Relaxed crystal structures

GaAl3Te5 (R32), relaxed in r2SCAN+rVV10:
{"group": "R32", "cell": {"a": 14.665, "c": 17.876}, "sites": [["Ga", "3a", 0, 0, 0], ["Ga", "9e", 0.2538, 0, 0.5], ["Al", "18f", 0.9241, 0.8096, 0.7369], ["Al", "18f", 0.9928, 0.585, 0.2519], ["Te", "6c", 0, 0, 0.3267], ["Te", "18f", 0.8999, 0.7005, 0.2718], ["Te", "18f", 0.8721, 0.8111, 0.8774], ["Te", "9d", 0.4212, 0, 0], ["Te", "9e", 0.825, 0, 0.5]]}

Al3SbTe3 (Pc), relaxed in r2SCAN+rVV10:
{"group": "Pc", "cell": {"a": 8.542, "b": 8.528, "c": 7.323, "beta": 125.37}, "sites": [["Al", "2a", 0, 0.6268, 0], ["Al", "2a", 0.5439, 0.1275, 0.0481], ["Al", "2a", 0.5228, 0.6297, 0.0224], ["Sb", "2a", 0.3868, 0.6266, 0.2701], ["Te", "2a", 0.9091, 0.1212, 0.2696], ["Te", "2a", 0.9022, 0.6472, 0.2861], ["Te", "2a", 0.3788, 0.1166, 0.2658]]}

Al3SbTe3 (Cm), relaxed in r2SCAN+rVV10:
{"group": "Cm", "cell": {"a": 8.478, "b": 8.487, "c": 7.339, "beta": 125.42}, "sites": [["Al", "2a", 0.5, 0, 0], ["Al", "4b", 0.5005, 0.2408, 0.4803], ["Sb", "2a", 0.3343, 0, 0.2092], ["Te", "2a", 0.8844, 0, 0.2269], ["Te", "4b", 0.8875, 0.238, 0.7532]]}

Al3SbTe3 (P63mc), relaxed in r2SCAN+rVV10:
{"group": "P6_3mc", "cell": {"a": 8.463, "c": 6.994}, "sites": [["Al", "6c", 0.83, 0.17, 0], ["Sb", "2b", "1/3", "2/3", 0.3423], ["Te", "6c", 0.8253, 0.1747, 0.3832]]}

Al3SbTe3 (P-3m1), relaxed in r2SCAN+rVV10:
{"group": "P-3m1", "cell": {"a": 8.442, "c": 7.431}, "sites": [["Al", "6i", 0.1764, 0.8236, 0.1377], ["Sb", "2d", "1/3", "2/3", 0.3146], ["Te", "6i", 0.1766, 0.8234, 0.7744]]}

Al3SbTe3 (Pmn21), relaxed in r2SCAN+rVV10:
{"group": "Pmn2_1", "cell": {"a": 8.454, "b": 7.323, "c": 6.994}, "sites": [["Al", "4b", 0.2417, 0.3305, 0], ["Al", "2a", 0.5, 0.8268, 0.0169], ["Sb", "2a", 0, 0.1329, 0.8904], ["Te", "4b", 0.2374, 0.6746, 0.8824], ["Te", "2a", 0.5, 0.1652, 0.8631]]}

Al3SbTe3 (P21), relaxed in r2SCAN+rVV10:
{"group": "P2_1", "cell": {"a": 11.278, "b": 7.006, "c": 11.166, "beta": 98.99}, "sites": [["Al", "2a", 0.8534, -0.0075, 0.7254], ["Al", "2a", 0.9664, -0.015, 0.1055], ["Al", "2a", 0.108, 0.0045, 0.4883], ["Al", "2a", 0.2342, 0.0238, 0.8731], ["Al", "2a", 0.3524, -0.0018, 0.2203], ["Al", "2a", 0.4769, 0, 0.6023], ["Sb", "2a", 0.8535, 0.3737, 0.7234], ["Sb", "2a", 0.9764, 0.3664, 0.1047], ["Te", "2a", 0.2435, 0.388, 0.8578], ["Te", "2a", 0.5971, 0.3623, 0.977], ["Te", "2a", 0.1132, 0.3858, 0.4959], ["Te", "2a", 0.4681, 0.3821, 0.6066], ["Te", "2a", 0.3583, 0.3828, 0.2195], ["Te", "2a", 0.7259, 0.3621, 0.3417]]}

Al3SbTe3 (Pna21), relaxed in r2SCAN+rVV10:
{"group": "Pna2_1", "cell": {"a": 7.376, "b": 17, "c": 6.991}, "sites": [["Al", "4a", 0.0559, 0.183, -0.0033], ["Al", "4a", 0.0911, 0.4372, 0], ["Al", "4a", 0.092, 0.6868, -0.0039], ["Sb", "4a", 0.1014, 0.685, 0.3774], ["Te", "4a", 0.0863, 0.9441, 0.3686], ["Te", "4a", 0.065, 0.1813, 0.3813], ["Te", "4a", 0.0968, 0.437, 0.3841]]}

Al8Sb2Te9 (P21), relaxed in r2SCAN:
{"group": "P2_1", "cell": {"a": 15.207, "b": 7.018, "c": 11.33, "beta": 93.3}, "sites": [["Al", "2a", 0.8025, -0.0014, 0.3709], ["Al", "2a", 0.9027, 0, 0.746], ["Al", "2a", 0.0802, -0.0106, 0.4677], ["Al", "2a", 0.1556, 0.0211, 0.8247], ["Al", "2a", 0.2612, -0.0024, 0.2008], ["Al", "2a", 0.4374, 0.0015, 0.9299], ["Al", "2a", 0.5223, -0.0052, 0.2853], ["Al", "2a", 0.6245, 0.0164, 0.6544], ["Sb", "2a", 0.0767, 0.3706, 0.4707], ["Sb", "2a", 0.6255, 0.3896, 0.6303], ["Te", "2a", 0.429, 0.3839, 0.928], ["Te", "2a", 0.1704, 0.3863, 0.8375], ["Te", "2a", 0.9842, 0.3703, 0.0987], ["Te", "2a", 0.9006, 0.3826, 0.754], ["Te", "2a", 0.7913, 0.3791, 0.3796], ["Te", "2a", 0.7179, 0.3667, 0.0197], ["Te", "2a", 0.5324, 0.3787, 0.2855], ["Te", "2a", 0.3518, 0.3646, 0.5603], ["Te", "2a", 0.2546, 0.3801, 0.1889]]}

Al8Sb2Te9 (P21), relaxed in r2SCAN+rVV10:
{"group": "P2_1", "cell": {"a": 15.152, "b": 6.982, "c": 11.238, "beta": 93.34}, "sites": [["Al", "2a", 0.801, 0.0001, 0.3691], ["Al", "2a", 0.9037, -0.0009, 0.7489], ["Al", "2a", 0.079, -0.009, 0.4691], ["Al", "2a", 0.1576, 0.0215, 0.8261], ["Al", "2a", 0.2567, 0.0042, 0.1924], ["Al", "2a", 0.4409, 0.0007, 0.92], ["Al", "2a", 0.5266, 0.0169, 0.2839], ["Al", "2a", 0.6193, -0.0016, 0.6567], ["Sb", "2a", 0.0783, 0.373, 0.4703], ["Sb", "2a", 0.5411, 0.3909, 0.3006], ["Te", "2a", 0.4307, 0.3841, 0.9265], ["Te", "2a", 0.1657, 0.3891, 0.8395], ["Te", "2a", 0.9821, 0.3655, 0.0974], ["Te", "2a", 0.9016, 0.3843, 0.7548], ["Te", "2a", 0.79, 0.3818, 0.3813], ["Te", "2a", 0.7156, 0.3637, 0.0203], ["Te", "2a", 0.352, 0.3617, 0.56], ["Te", "2a", 0.6257, 0.3828, 0.643], ["Te", "2a", 0.2547, 0.3855, 0.184]]}
